Relaxed crystal structures

W2SiTeSe5 (P2), relaxed in r2SCAN+rVV10:
{"group": "P2", "cell": {"a": 6.689, "b": 5.833, "c": 12.463, "beta": 92.22}, "sites": [["W", "1a", 0, 0.99, 0], ["W", "1c", 0.5, 0.0027, 0], ["W", "2e", 0.2579, 0.5052, 0.0006], ["Te", "2e", 0.0099, 0.3329, 0.1475], ["Se", "2e", 0.5101, 0.333, 0.1331], ["Se", "2e", 0.2631, 0.8355, 0.1331], ["Se", "2e", 0.7563, 0.8332, 0.1324], ["Si", "1d", 0.5, 0.3168, 0.5], ["Si", "1d", 0.5, 0.8169, 0.5], ["Se", "2e", 0.3011, 0.5668, 0.4043], ["Se", "2e", 0.6801, 0.067, 0.4016]]}

W5Si3Te3Se7S6 (Pm), relaxed in r2SCAN+rVV10:
{"group": "Pm", "cell": {"a": 5.817, "b": 16.759, "c": 12.474, "beta": 86.53}, "sites": [["W", "1a", 0.99, 0, 0], ["W", "2c", 0.0022, 0.1989, 0.0008], ["W", "2c", 0.9905, 0.3987, -0.0002], ["W", "2c", 0.5054, 0.1026, 0.0002], ["W", "2c", 0.505, 0.2956, 0.0005], ["W", "1b", 0.5083, 0.5, -0.0008], ["Te", "1a", 0.3126, 0, 0.1479], ["Te", "1a", 0.3535, 0, 0.8521], ["Te", "2c", 0.3135, 0.3981, 0.1477], ["Te", "2c", 0.3522, 0.3975, 0.8518], ["Se", "2c", 0.3162, 0.1991, 0.1339], ["Se", "2c", 0.3489, 0.1992, 0.8673], ["Se", "2c", 0.8166, 0.1007, 0.1336], ["Se", "2c", 0.8521, 0.101, 0.8671], ["Se", "2c", 0.8179, 0.2975, 0.1332], ["Se", "2c", 0.8512, 0.297, 0.8679], ["Se", "1b", 0.8164, 0.5, 0.1324], ["Se", "1b", 0.8531, 0.5, 0.8664], ["Si", "2c", 0.828, 0.0834, 0.5006], ["Si", "2c", 0.8214, 0.25, 0.5016], ["Si", "2c", 0.8153, 0.4166, 0.5006], ["S", "1a", 0.0187, 0, 0.5898], ["S", "1a", 0.6405, 0, 0.4101], ["S", "2c", 0.0312, 0.1679, 0.4081], ["S", "2c", 0.6193, 0.1655, 0.5947], ["S", "2c", 0.014, 0.3346, 0.5877], ["S", "2c", 0.6212, 0.3322, 0.415], ["S", "1b", 0.0237, 0.5, 0.4088], ["S", "1b", 0.6046, 0.5, 0.5914]]}

Mo2SiTeSe5 (P2), relaxed in r2SCAN+rVV10:
{"group": "P2", "cell": {"a": 6.694, "b": 5.841, "c": 12.419, "beta": 91.92}, "sites": [["Mo", "1a", 0, 0.99, 0], ["Mo", "1c", 0.5, 0.0026, 0], ["Mo", "2e", 0.258, 0.505, 0.0007], ["Te", "2e", 0.0084, 0.3328, 0.1474], ["Se", "2e", 0.5088, 0.3329, 0.1331], ["Se", "2e", 0.2616, 0.8354, 0.133], ["Se", "2e", 0.7551, 0.8328, 0.1323], ["Si", "1d", 0.5, 0.3187, 0.5], ["Si", "1d", 0.5, 0.8189, 0.5], ["Se", "2e", 0.3027, 0.5687, 0.4038], ["Se", "2e", 0.6816, 0.069, 0.4017]]}

MgSiTe5 (I-4), relaxed in r2SCAN+rVV10:
{"group": "I-4", "cell": {"a": 7.979, "c": 7.029}, "sites": [["Mg", "2c", 0, 0.5, 0.25], ["Si", "2d", 0, 0.5, 0.75], ["Te", "2a", 0, 0, 0], ["Te", "8g", 0.187, 0.3307, 0.9733]]}

SiTe (C2/m), relaxed in r2SCAN+rVV10:
{"group": "C2/m", "cell": {"a": 8.653, "b": 4.096, "c": 7.438, "beta": 109.51}, "sites": [["Si", "4i", 0.1795, 0, -0.0004], ["Te", "4i", 0.0821, 0, 0.2852]]}

SiTeSe (C2/m), relaxed in r2SCAN+rVV10:
{"group": "I2/m", "cell": {"a": 9.371, "b": 6.162, "c": 6.578, "beta": 88.02}, "sites": [["Si", "4g", 0, 0.2599, 0], ["Te", "4i", 0.1323, 0, 0.2208], ["Se", "4i", 0.6285, 0, 0.3001]]}

Mo5Si3Te3Se7S6 (Pm), relaxed in r2SCAN+rVV10:
{"group": "Pm", "cell": {"a": 5.824, "b": 16.768, "c": 12.45, "beta": 86.54}, "sites": [["Mo", "1a", 0.99, 0, 0], ["Mo", "2c", 0.0023, 0.1989, 0.001], ["Mo", "2c", 0.9906, 0.3987, -0.0001], ["Mo", "2c", 0.5052, 0.1026, 0.0003], ["Mo", "2c", 0.5048, 0.2956, 0.0006], ["Mo", "1b", 0.5082, 0.5, -0.0008], ["Te", "1a", 0.3126, 0, 0.1476], ["Te", "1a", 0.3534, 0, 0.8525], ["Te", "2c", 0.3135, 0.3981, 0.1475], ["Te", "2c", 0.352, 0.3974, 0.8522], ["Se", "2c", 0.3164, 0.1991, 0.1339], ["Se", "2c", 0.3485, 0.1992, 0.8676], ["Se", "2c", 0.8165, 0.1007, 0.1334], ["Se", "2c", 0.8518, 0.101, 0.8674], ["Se", "2c", 0.818, 0.2975, 0.1329], ["Se", "2c", 0.8508, 0.297, 0.8684], ["Se", "1b", 0.8162, 0.5, 0.1322], ["Se", "1b", 0.8529, 0.5, 0.8666], ["Si", "2c", 0.8274, 0.0834, 0.5007], ["Si", "2c", 0.8214, 0.25, 0.5015], ["Si", "2c", 0.8158, 0.4166, 0.5006], ["S", "1a", 0.0175, 0, 0.5901], ["S", "1a", 0.6401, 0, 0.41], ["S", "2c", 0.0309, 0.1678, 0.4081], ["S", "2c", 0.619, 0.1656, 0.5947], ["S", "2c", 0.0139, 0.3346, 0.5879], ["S", "2c", 0.6218, 0.3323, 0.4148], ["S", "1b", 0.024, 0.5, 0.4087], ["S", "1b", 0.6053, 0.5, 0.5914]]}
